Relaxed structures from a DFT study of CH3C(C)CHC(C)CH2 adsorbed on Ru(0001)

They can include metastable forms and reference structures, such as a clean host or a free molecule. Learned potentials proposed many of the starting structures, and made any amorphous part.

A slab (C7H6Ru64), relaxed in rev-vdW-DF2 with the first 32 atoms held:
77
Lattice="10.8425 0 0 -5.4212 9.3898 0 0 0 25" pbc="T T F"
Ru 0 1.565 6
Ru 2.711 1.565 6
Ru 5.421 1.565 6
Ru 8.132 1.565 6
Ru -1.355 3.912 6
Ru 1.355 3.912 6
Ru 4.066 3.912 6
Ru 6.777 3.912 6
Ru -2.711 6.26 6
Ru 0 6.26 6
Ru 2.711 6.26 6
Ru 5.421 6.26 6
Ru -4.066 8.607 6
Ru -1.355 8.607 6
Ru 1.355 8.607 6
Ru 4.066 8.607 6
Ru 1.355 0.783 8.138
Ru 4.066 0.783 8.138
Ru 6.777 0.783 8.138
Ru 9.487 0.783 8.138
Ru 0 3.13 8.138
Ru 2.711 3.13 8.138
Ru 5.421 3.13 8.138
Ru 8.132 3.13 8.138
Ru -1.355 5.477 8.138
Ru 1.355 5.477 8.138
Ru 4.066 5.477 8.138
Ru 6.777 5.477 8.138
Ru -2.711 7.825 8.138
Ru 0 7.825 8.138
Ru 2.711 7.825 8.138
Ru 5.421 7.825 8.138
Ru 0.016 1.544 10.246
Ru 2.722 1.55 10.258
Ru 5.423 1.564 10.27
Ru 8.159 1.557 10.282
Ru -1.364 3.92 10.252
Ru 1.364 3.913 10.276
Ru 4.063 3.903 10.293
Ru 6.779 3.913 10.276
Ru -2.7 6.248 10.27
Ru 5.428 6.245 10.275
Ru 0.011 6.256 10.269
Ru 2.716 6.257 10.269
Ru -4.065 8.595 10.257
Ru -1.354 8.609 10.262
Ru 1.366 8.608 10.265
Ru 4.074 8.614 10.264
Ru 6.788 0.779 12.328
Ru 5.46 3.149 12.325
Ru 8.104 3.151 12.341
Ru -1.364 5.51 12.326
Ru 1.38 5.543 12.332
Ru 4.078 5.493 12.33
Ru 6.773 5.487 12.327
Ru -2.716 7.789 12.32
Ru 0.003 7.844 12.325
Ru 2.719 7.847 12.331
Ru 5.427 7.788 12.324
Ru 1.38 0.717 12.44
Ru 4.147 0.741 12.407
Ru 9.45 0.744 12.421
Ru -0.036 3.226 12.386
Ru 2.722 3.219 12.457
C 0.014 1.488 13.638
C 2.791 1.469 13.648
C 0.169 2.696 14.425
C -0.988 3.568 14.432
C 2.723 2.52 14.615
H 8.877 3.086 14.608
C 1.489 3.221 14.737
H -0.895 4.56 14.889
H 4.83 2.556 15.082
H 1.509 4.165 15.295
C 3.873 2.875 15.522
H 3.911 3.958 15.71
H 3.754 2.36 16.491

A slab (C7H6Ru64), relaxed in rev-vdW-DF2 with the first 32 atoms held:
77
Lattice="10.8425 0 0 -5.4212 9.3898 0 0 0 25" pbc="T T F"
Ru 0 1.565 6
Ru 2.711 1.565 6
Ru 5.421 1.565 6
Ru 8.132 1.565 6
Ru -1.355 3.912 6
Ru 1.355 3.912 6
Ru 4.066 3.912 6
Ru 6.777 3.912 6
Ru -2.711 6.26 6
Ru 0 6.26 6
Ru 2.711 6.26 6
Ru 5.421 6.26 6
Ru -4.066 8.607 6
Ru -1.355 8.607 6
Ru 1.355 8.607 6
Ru 4.066 8.607 6
Ru 1.355 0.783 8.138
Ru 4.066 0.783 8.138
Ru 6.777 0.783 8.138
Ru 9.487 0.783 8.138
Ru 0 3.13 8.138
Ru 2.711 3.13 8.138
Ru 5.421 3.13 8.138
Ru 8.132 3.13 8.138
Ru -1.355 5.477 8.138
Ru 1.355 5.477 8.138
Ru 4.066 5.477 8.138
Ru 6.777 5.477 8.138
Ru -2.711 7.825 8.138
Ru 0 7.825 8.138
Ru 2.711 7.825 8.138
Ru 5.421 7.825 8.138
Ru 1.352 8.621 10.246
Ru -0.004 1.559 10.298
Ru 2.709 1.567 10.274
Ru 5.419 1.565 10.257
Ru 8.13 1.572 10.254
Ru -1.351 3.909 10.267
Ru 1.365 3.902 10.278
Ru 4.068 3.915 10.269
Ru 6.788 3.905 10.261
Ru 2.72 6.239 10.255
Ru -2.698 6.259 10.265
Ru 0.011 6.274 10.28
Ru 5.431 6.259 10.268
Ru -4.059 8.605 10.269
Ru -1.337 8.603 10.265
Ru 4.074 8.606 10.283
Ru 1.38 0.777 12.329
Ru 4.044 0.803 12.327
Ru 2.72 3.12 12.329
Ru 5.397 3.138 12.322
Ru 0.041 3.151 12.328
Ru 1.365 5.431 12.337
Ru 4.088 5.447 12.323
Ru -1.351 5.486 12.333
Ru 6.8 5.468 12.327
Ru -2.682 7.82 12.329
Ru 5.491 7.812 12.33
Ru 6.74 0.834 12.442
Ru 8.137 3.225 12.405
Ru 2.776 7.738 12.391
Ru -0.037 7.811 12.422
Ru 9.571 0.745 12.468
C 1.311 8.656 13.646
C 8.087 1.693 13.652
C 2.445 8.204 14.43
C 2.637 6.77 14.453
C 8.97 1.124 14.62
H 1.741 6.155 14.631
C 3.556 9.096 14.737
H 3.552 6.368 14.903
H -0.794 2.94 15.07
H 4.387 8.649 15.297
C -0.993 1.954 15.517
H -0.033 1.45 15.708
H 9.345 2.115 16.485

A slab (C7H6Ru64), relaxed in rev-vdW-DF2 with the first 32 atoms held:
77
Lattice="10.8425 0 0 -5.4212 9.3898 0 0 0 25" pbc="T T F"
Ru 0 1.565 6
Ru 2.711 1.565 6
Ru 5.421 1.565 6
Ru 8.132 1.565 6
Ru -1.355 3.912 6
Ru 1.355 3.912 6
Ru 4.066 3.912 6
Ru 6.777 3.912 6
Ru -2.711 6.26 6
Ru 0 6.26 6
Ru 2.711 6.26 6
Ru 5.421 6.26 6
Ru -4.066 8.607 6
Ru -1.355 8.607 6
Ru 1.355 8.607 6
Ru 4.066 8.607 6
Ru 1.355 0.783 8.138
Ru 4.066 0.783 8.138
Ru 6.777 0.783 8.138
Ru 9.487 0.783 8.138
Ru 0 3.13 8.138
Ru 2.711 3.13 8.138
Ru 5.421 3.13 8.138
Ru 8.132 3.13 8.138
Ru -1.355 5.477 8.138
Ru 1.355 5.477 8.138
Ru 4.066 5.477 8.138
Ru 6.777 5.477 8.138
Ru -2.711 7.825 8.138
Ru 0 7.825 8.138
Ru 2.711 7.825 8.138
Ru 5.421 7.825 8.138
Ru 5.438 6.239 10.246
Ru 5.428 1.55 10.275
Ru 0.011 1.561 10.269
Ru 2.716 1.562 10.268
Ru 8.143 1.552 10.27
Ru -1.353 3.914 10.262
Ru 1.366 3.913 10.265
Ru 4.074 3.919 10.264
Ru 6.778 3.9 10.257
Ru -2.699 6.245 10.258
Ru 0.001 6.259 10.27
Ru 2.738 6.252 10.282
Ru -4.058 8.608 10.276
Ru -1.357 8.598 10.294
Ru 1.358 8.608 10.277
Ru 4.058 8.615 10.253
Ru 1.38 0.848 12.331
Ru 4.078 0.798 12.329
Ru 6.773 0.792 12.327
Ru 9.478 0.815 12.327
Ru 0.003 3.149 12.324
Ru 5.428 3.093 12.324
Ru 8.126 3.094 12.32
Ru 2.719 3.151 12.331
Ru 1.366 5.474 12.328
Ru 0.04 7.843 12.325
Ru 2.684 7.847 12.342
Ru -1.275 5.436 12.407
Ru 4.028 5.438 12.42
Ru 6.801 5.412 12.44
Ru 5.386 7.921 12.387
Ru -2.7 7.914 12.454
C -2.631 6.167 13.649
C 5.434 6.179 13.637
C 5.583 7.388 14.425
C 4.423 8.257 14.428
C -2.704 7.218 14.615
H 3.448 7.771 14.605
C -3.942 7.915 14.739
H 4.511 9.248 14.888
H -0.597 7.264 15.082
H -3.922 8.859 15.296
C -1.556 7.578 15.521
H -1.525 8.662 15.712
H -1.673 7.063 16.49

A slab (C7H6Ru64), relaxed in rev-vdW-DF2 with the first 32 atoms held:
77
Lattice="10.8425 0 0 -5.4212 9.3898 0 0 0 25" pbc="T T F"
Ru 0 1.565 6
Ru 2.711 1.565 6
Ru 5.421 1.565 6
Ru 8.132 1.565 6
Ru -1.355 3.912 6
Ru 1.355 3.912 6
Ru 4.066 3.912 6
Ru 6.777 3.912 6
Ru -2.711 6.26 6
Ru 0 6.26 6
Ru 2.711 6.26 6
Ru 5.421 6.26 6
Ru -4.066 8.607 6
Ru -1.355 8.607 6
Ru 1.355 8.607 6
Ru 4.066 8.607 6
Ru 1.355 0.783 8.138
Ru 4.066 0.783 8.138
Ru 6.777 0.783 8.138
Ru 9.487 0.783 8.138
Ru 0 3.13 8.138
Ru 2.711 3.13 8.138
Ru 5.421 3.13 8.138
Ru 8.132 3.13 8.138
Ru -1.355 5.477 8.138
Ru 1.355 5.477 8.138
Ru 4.066 5.477 8.138
Ru 6.777 5.477 8.138
Ru -2.711 7.825 8.138
Ru 0 7.825 8.138
Ru 2.711 7.825 8.138
Ru 5.421 7.825 8.138
Ru 5.436 1.545 10.228
Ru 4.074 3.896 10.241
Ru 2.711 6.265 10.246
Ru -4.041 8.612 10.247
Ru 1.361 8.615 10.236
Ru 0.007 1.563 10.262
Ru 2.715 1.567 10.274
Ru 8.13 1.561 10.292
Ru -1.353 3.916 10.265
Ru 1.365 3.913 10.266
Ru 6.771 3.924 10.286
Ru 5.421 6.246 10.266
Ru -2.707 6.27 10.264
Ru 0.005 6.259 10.274
Ru -1.351 8.603 10.275
Ru 4.063 8.595 10.28
Ru 1.387 0.812 12.322
Ru 4.083 0.805 12.319
Ru 6.78 0.786 12.319
Ru 9.477 0.834 12.346
Ru -0.006 3.143 12.323
Ru 2.687 3.132 12.33
Ru 8.169 3.128 12.332
Ru -1.341 5.476 12.325
Ru 1.329 5.455 12.33
Ru -2.649 7.849 12.323
Ru 0.026 7.833 12.323
Ru 5.397 3.116 12.396
Ru 2.705 7.781 12.421
Ru 5.453 7.945 12.398
Ru 4.014 5.423 12.514
Ru 6.84 5.513 12.488
C 5.374 4.573 13.735
C 4.016 6.994 13.72
C 5.173 7.474 14.441
C 5.338 8.916 14.434
H 9.853 0.12 14.635
C 6.29 5.171 14.648
C 6.31 6.6 14.713
H -4.592 9.342 14.87
H 7.362 3.361 15.125
H -3.687 7.06 15.238
C 7.198 4.367 15.54
H -2.67 4.863 15.667
H 6.736 4.255 16.536
